Relaxed structures: P42/mnm ZnSb2O6(100) on F-43m YPtSb(100)

2 cells of ZnSb2O6(100) on 4 of YPtSb(100), with [001] along [01-1]; the film is strained by −0.1% and −0.5% in the plane and +0.4% along its normal. The learned potential PET-MAD placed the film on the substrate, for up to three pairs of terminations. DFT then relaxed up to 6 Å on each side of the interface, with the rest of the substrate held and the rest of the film rigid, and the same atoms of each slab alone.

The interface (96 O, 28 Pt, 60 Sb, 28 Y and 16 Zn atoms), relaxed in r2SCAN+rVV10:
228
Lattice="0 9.285 0 -9.285 0 0 0 0 56" pbc="T T F"
Pt -9.282 2.327 7.185
Pt -4.64 6.97 7.185
Y -4.638 0.121 8.326
Sb -6.891 2.325 8.271
Sb -2.387 2.326 8.266
Y -4.639 4.53 8.325
Y -9.28 4.763 8.326
Sb -7.029 6.968 8.266
Sb -2.248 6.967 8.271
Y -9.281 9.173 8.325
Pt -6.965 0.004 9.948
Pt -2.321 0.003 9.949
Pt -6.964 4.645 9.949
Pt -2.323 4.646 9.948
Sb -9.282 0.001 11.589
Sb -4.639 0.003 11.589
Y -6.961 2.325 11.593
Y -2.32 2.324 11.592
Sb -9.282 4.645 11.589
Sb -4.639 4.644 11.589
Y -6.963 6.967 11.592
Y -2.318 6.967 11.593
Pt -4.643 2.321 13.216
Pt 0 2.321 13.216
Pt -4.643 6.964 13.216
Pt 0 6.964 13.216
Y -4.643 0 14.857
Y 0 0 14.857
Sb -6.964 2.321 14.857
Sb -2.321 2.321 14.857
Y -4.643 4.643 14.857
Y 0 4.643 14.857
Sb -6.964 6.964 14.857
Sb -2.321 6.964 14.857
Pt -6.964 0 16.499
Pt -2.321 0 16.499
Pt -6.964 4.643 16.499
Pt -2.321 4.643 16.499
Sb -4.643 0 18.14
Sb 0 0 18.14
Y -6.964 2.321 18.14
Y -2.321 2.321 18.14
Sb -4.643 4.643 18.14
Sb 0 4.643 18.14
Y -6.964 6.964 18.14
Y -2.321 6.964 18.14
Pt -4.643 2.321 19.782
Pt 0 2.321 19.782
Pt -4.643 6.964 19.782
Pt 0 6.964 19.782
Y -4.643 0 21.423
Y 0 0 21.423
Sb -6.964 2.321 21.423
Sb -2.321 2.321 21.423
Y -4.643 4.643 21.423
Y 0 4.643 21.423
Sb -6.964 6.964 21.423
Sb -2.321 6.964 21.423
Pt -6.964 0 23.064
Pt -2.321 0 23.064
Pt -6.964 4.643 23.064
Pt -2.321 4.643 23.064
Y -6.965 2.313 24.676
Y -2.341 2.334 24.67
Y -2.337 6.949 24.665
Y -6.969 6.964 24.677
Sb -0.015 9.281 24.726
Sb -4.641 -0.001 24.761
Sb -9.274 4.638 24.795
Sb -4.666 4.638 24.798
Pt -0.034 2.302 26.326
Pt -4.635 2.296 26.367
Pt -0.035 6.95 26.357
Pt -4.642 6.971 26.366
Sb -6.976 2.244 27.822
Sb -2.331 2.445 27.805
Sb -2.328 6.808 27.79
Sb -6.993 7.055 27.83
Y -0.121 0.035 28.093
Y -4.339 9.276 28.253
Y -5.02 4.646 28.535
Y -8.976 4.596 28.671
Pt -2.41 4.636 29.197
Pt -6.837 0.006 29.302
O -9.237 0.352 30.193
O -4.861 3.223 30.223
O -4.865 6.093 30.209
O -0.133 3.083 30.29
O -9.161 5.912 30.314
O -4.242 0.007 30.436
Sb -0.912 7.563 31.139
Sb -5.559 1.586 31.195
Sb -5.547 7.726 31.189
Sb -0.785 1.624 31.399
Zn -0.856 4.601 31.5
Zn -5.544 4.657 31.535
O -1.771 0.139 32.102
O -6.566 3.069 32.189
O -1.922 3.055 32.164
O -1.868 6.139 32.225
O -6.54 6.25 32.192
O -6.26 0.001 32.308
O -4.126 7.61 32.613
O -8.818 7.67 32.626
O -4.193 1.697 32.658
O -8.734 1.636 32.772
O -4.119 4.644 32.838
O -8.765 4.623 32.87
Zn -3.261 0.016 33.491
Sb -7.878 6.236 33.63
Zn -7.808 9.274 33.621
Sb -7.806 3.112 33.719
Sb -3.232 3.082 33.673
Sb -3.204 6.21 33.66
O -2.325 4.635 34.544
O -6.94 4.695 34.537
O -2.275 7.71 34.539
O -6.918 1.611 34.601
O -2.28 1.609 34.558
O -6.943 7.685 34.584
O -9.282 0.014 35.097
O -4.645 0.013 35.084
O -9.238 3.047 35.078
O -4.62 3.046 35.069
O -9.256 6.265 35.051
O -4.596 6.268 35.063
Sb -5.533 1.569 35.995
Sb -0.89 1.569 35.995
Zn -5.53 4.654 35.987
Zn -0.887 4.654 35.987
Sb -5.527 7.739 35.981
Sb -0.885 7.739 35.981
O -6.415 0.006 36.873
O -1.772 0.006 36.873
O -6.454 3.058 36.922
O -1.811 3.058 36.922
O -6.433 6.262 36.937
O -1.79 6.262 36.937
O -8.754 1.619 37.383
O -4.112 1.619 37.383
O -8.734 4.649 37.445
O -4.092 4.649 37.445
O -8.772 7.701 37.393
O -4.129 7.701 37.393
Zn -7.851 0.011 38.333
Zn -3.208 0.011 38.333
Sb -7.849 3.096 38.338
Sb -3.207 3.096 38.338
Sb -7.854 6.211 38.325
Sb -3.212 6.211 38.325
O -6.966 4.66 39.216
O -2.324 4.66 39.216
O -6.929 1.608 39.268
O -2.286 1.608 39.268
O -6.949 7.689 39.282
O -2.306 7.689 39.282
O -9.267 3.047 39.728
O -4.625 3.047 39.728
O -9.253 6.25 39.736
O -4.611 6.25 39.736
O -4.646 0.017 39.788
O -0.003 0.017 39.788
Sb -5.533 1.569 40.682
Sb -0.89 1.569 40.682
Zn -5.53 4.654 40.674
Zn -0.887 4.654 40.674
Sb -5.527 7.739 40.668
Sb -0.885 7.739 40.668
O -6.415 0.006 41.561
O -1.772 0.006 41.561
O -6.454 3.058 41.61
O -1.811 3.058 41.61
O -6.433 6.262 41.624
O -1.79 6.262 41.624
O -8.754 1.619 42.07
O -4.112 1.619 42.07
O -8.734 4.649 42.133
O -4.092 4.649 42.133
O -8.772 7.701 42.08
O -4.129 7.701 42.08
Zn -7.851 0.011 43.02
Zn -3.208 0.011 43.02
Sb -7.849 3.096 43.025
Sb -3.207 3.096 43.025
Sb -7.854 6.211 43.013
Sb -3.212 6.211 43.013
O -6.909 1.606 43.934
O -2.267 1.606 43.934
O -6.96 4.656 43.894
O -2.317 4.656 43.894
O -6.921 7.701 43.939
O -2.279 7.701 43.939
O -9.284 0.013 44.512
O -4.641 0.013 44.512
O -9.229 3.044 44.46
O -4.587 3.044 44.46
O -9.232 6.263 44.451
O -4.589 6.263 44.451
Zn -5.501 4.655 45.325
Zn -0.858 4.655 45.325
Sb -5.549 1.559 45.384
Sb -0.906 1.559 45.384
Sb -5.55 7.745 45.377
Sb -0.907 7.745 45.377
O -6.538 3.082 46.206
O -1.895 3.082 46.206
O -6.533 6.225 46.213
O -1.891 6.225 46.213
O -6.492 0.009 46.258
O -1.849 0.009 46.258
O -8.946 1.653 46.9
O -4.303 1.653 46.9
O -8.944 7.654 46.891
O -4.301 7.654 46.891
O -8.902 4.653 46.976
O -4.259 4.653 46.976
Sb -7.798 3.089 47.687
Sb -3.156 3.089 47.687
Sb -7.801 6.218 47.684
Sb -3.158 6.218 47.684
Zn -7.614 0.01 47.998
Zn -2.972 0.01 47.998
O -7.069 4.655 48.67
O -2.426 4.655 48.67
O -7.228 1.711 48.831
O -2.586 1.711 48.831
O -7.243 7.595 48.835
O -2.6 7.595 48.835

The strained slab of P42/mnm ZnSb2O6(100) alone (96 O, 32 Sb and 16 Zn atoms), relaxed in r2SCAN+rVV10:
144
Lattice="0 9.285 0 -9.285 0 0 0 0 32" pbc="T T F"
O -4.937 2.933 6.683
O -0.295 2.933 6.683
O -4.93 6.355 6.684
O -0.287 6.355 6.684
O -4.761 0.002 6.865
O -0.118 0.002 6.865
Zn -5.282 4.644 7.5
Zn -0.64 4.644 7.5
Sb -5.502 1.562 7.833
Sb -0.86 1.562 7.832
Sb -5.5 7.726 7.83
Sb -0.858 7.726 7.83
O -6.603 0 8.538
O -1.961 0 8.538
O -6.644 2.99 8.625
O -2.001 2.99 8.625
O -6.644 6.297 8.617
O -2.002 6.296 8.617
O -8.882 1.581 9.3
O -4.24 1.581 9.3
O -8.83 4.642 9.251
O -4.187 4.642 9.251
O -8.885 7.705 9.302
O -4.243 7.705 9.303
Sb -7.891 3.092 10.131
Sb -3.249 3.091 10.131
Sb -7.89 6.192 10.124
Sb -3.248 6.192 10.124
Zn -7.84 0.002 10.183
Zn -3.198 0.002 10.183
O -6.988 4.645 10.995
O -2.345 4.645 10.994
O -6.931 1.613 11.061
O -2.289 1.613 11.061
O -6.93 7.67 11.056
O -2.288 7.67 11.056
O -4.662 0.004 11.614
O -0.02 0.004 11.614
O -9.26 3.044 11.568
O -4.618 3.043 11.568
O -9.252 6.243 11.57
O -4.609 6.243 11.57
Sb -5.555 1.559 12.492
Sb -0.912 1.559 12.492
Zn -5.552 4.644 12.485
Zn -0.909 4.644 12.485
Sb -5.549 7.73 12.479
Sb -0.907 7.73 12.479
O -6.476 3.049 13.42
O -1.833 3.049 13.42
O -6.455 6.252 13.435
O -1.812 6.252 13.435
O -6.437 9.281 13.371
O -1.794 9.281 13.371
O -8.776 1.609 13.88
O -4.134 1.609 13.88
O -8.756 4.639 13.943
O -4.114 4.639 13.943
O -8.794 7.691 13.89
O -4.151 7.691 13.89
Zn -7.872 0.001 14.831
Zn -3.23 0.001 14.831
Sb -7.871 3.087 14.836
Sb -3.229 3.087 14.836
Sb -7.876 6.201 14.823
Sb -3.234 6.201 14.823
O -6.988 4.65 15.713
O -2.346 4.65 15.713
O -6.951 1.598 15.766
O -2.308 1.598 15.766
O -6.971 7.679 15.78
O -2.328 7.679 15.78
O -4.647 3.038 16.226
O -0.004 3.038 16.226
O -9.275 6.24 16.233
O -4.633 6.24 16.233
O -4.668 0.007 16.286
O -0.025 0.007 16.286
Sb -5.555 1.559 17.18
Sb -0.912 1.559 17.18
Zn -5.552 4.644 17.172
Zn -0.909 4.644 17.172
Sb -5.549 7.73 17.166
Sb -0.907 7.73 17.166
O -6.476 3.049 18.107
O -1.833 3.049 18.107
O -6.455 6.252 18.122
O -1.812 6.252 18.122
O -6.437 9.281 18.058
O -1.794 9.281 18.058
O -8.776 1.609 18.568
O -4.134 1.609 18.568
O -8.756 4.639 18.63
O -4.114 4.639 18.63
O -8.794 7.691 18.578
O -4.151 7.691 18.578
Zn -7.872 0.001 19.518
Zn -3.23 0.001 19.518
Sb -7.871 3.087 19.523
Sb -3.229 3.087 19.523
Sb -7.876 6.201 19.51
Sb -3.234 6.201 19.51
O -6.931 1.596 20.432
O -2.289 1.596 20.432
O -6.982 4.646 20.392
O -2.339 4.646 20.392
O -6.943 7.691 20.437
O -2.301 7.691 20.437
O -9.254 6.253 20.949
O -4.611 6.253 20.949
O -4.663 0.003 21.009
O -0.021 0.003 21.009
O -9.251 3.034 20.958
O -4.609 3.034 20.958
Zn -5.523 4.645 21.822
Zn -0.88 4.645 21.822
Sb -5.571 1.549 21.882
Sb -0.928 1.549 21.882
Sb -5.572 7.735 21.875
Sb -0.929 7.735 21.875
O -6.56 3.072 22.704
O -1.917 3.072 22.704
O -6.555 6.215 22.71
O -1.913 6.215 22.71
O -6.514 9.284 22.756
O -1.871 9.284 22.756
O -8.968 1.643 23.398
O -4.325 1.643 23.398
O -8.966 7.644 23.389
O -4.323 7.644 23.389
O -8.924 4.643 23.473
O -4.281 4.643 23.473
Sb -7.82 3.079 24.184
Sb -3.178 3.079 24.184
Sb -7.823 6.208 24.182
Sb -3.18 6.208 24.182
Zn -7.636 0.001 24.496
Zn -2.994 0.001 24.496
O -7.091 4.645 25.168
O -2.449 4.645 25.168
O -7.25 1.701 25.329
O -2.608 1.701 25.329
O -7.265 7.585 25.333
O -2.622 7.585 25.333
